Monoclinic Hg2AlGa3Se4Te4 from first principles

Hg2AlGa3Se4Te4 was built from HgGa2Se2Te2 (C2; itself a constructed crystal) by replacing 25% of the Ga by Al in an ordered pattern.

How was it computed?
HSE06: hybrid DFT (VASP), gave the structure
r2SCAN: meta-GGA DFT (VASP), relaxed for itself
PET-OMAD-S: machine-learned potential, relaxed for itself

Computing times, on virtual CPUs of a shared Intel Xeon server
Method | k-points | One run
HSE06 (VASP) | 2×2×2 | 4 min on 12 CPUs
r2SCAN (VASP) | 4×4×3 | 3.9 min on 6 CPUs
r2SCANh (VASP) | 2×2×2 | 2.2 min on 16 CPUs
PET-OMAD-S | n/a | under 1 s on 1 CPU
One run is the wall time to compute the 14-atom cell from scratch, at fixed geometry with those k-points, plus any analysis of its bands, orbitals and charges, which differs between methods. Semilocal runs correct the energies, forces and stresses of HSE06 (VASP) for a coarse k-mesh, and a single run's time leaves them out.

Spin-orbit coupling is left out of the properties listed below, though the crystal holds Hg and Te. The HSE06 k-mesh is coarse, which can put its gap about 0.05 eV off.

Where are the atoms?
The crystal is monoclinic (C2). Its primitive cell in POSCAR format:
Hg2AlGa3Se4Te4
1.0
-0.0673 -5.6591 -4.3643
-0.0673 5.6591 -4.3643
8.3781 0 0.0282
Al Ga Se Te Hg
1 3 4 4 2
Direct
0.0135 0.9865 0.5
0.5109 0.4891 0
0.9936 0.5052 0.2496
0.4948 0.0064 0.7504
0.6454 0.3658 0.2324
0.1459 0.8701 0.7324
0.1299 0.8541 0.2676
0.6342 0.3546 0.7676
0.6329 0.9016 0.4846
0.1301 0.4034 0.9816
0.5966 0.8699 0.0184
0.0984 0.3671 0.5154
0.9983 0.0017 0
0.5017 0.4983 0.5

What does the calculation predict?
Property | Method and value
Band gap (eV) | HSE06 gives 1.55, r2SCAN gives 1.10
Formation energy (eV/atom) | HSE06 gives −0.545, r2SCAN gives −0.517, PET-OMAD-S gives −0.398
Volume per atom (Å³) | HSE06 gives 29.56, r2SCAN gives 29.57, PET-OMAD-S gives 28.40
Bulk modulus (GPa) | PET-OMAD-S gives 32

In HSE06 the gap is direct in this ordered cell; the valence edge is mainly Te p and Se p.

What is known of its stability?
At 0 K, PET-OMAD-S finds no imaginary vibration at the zone centre.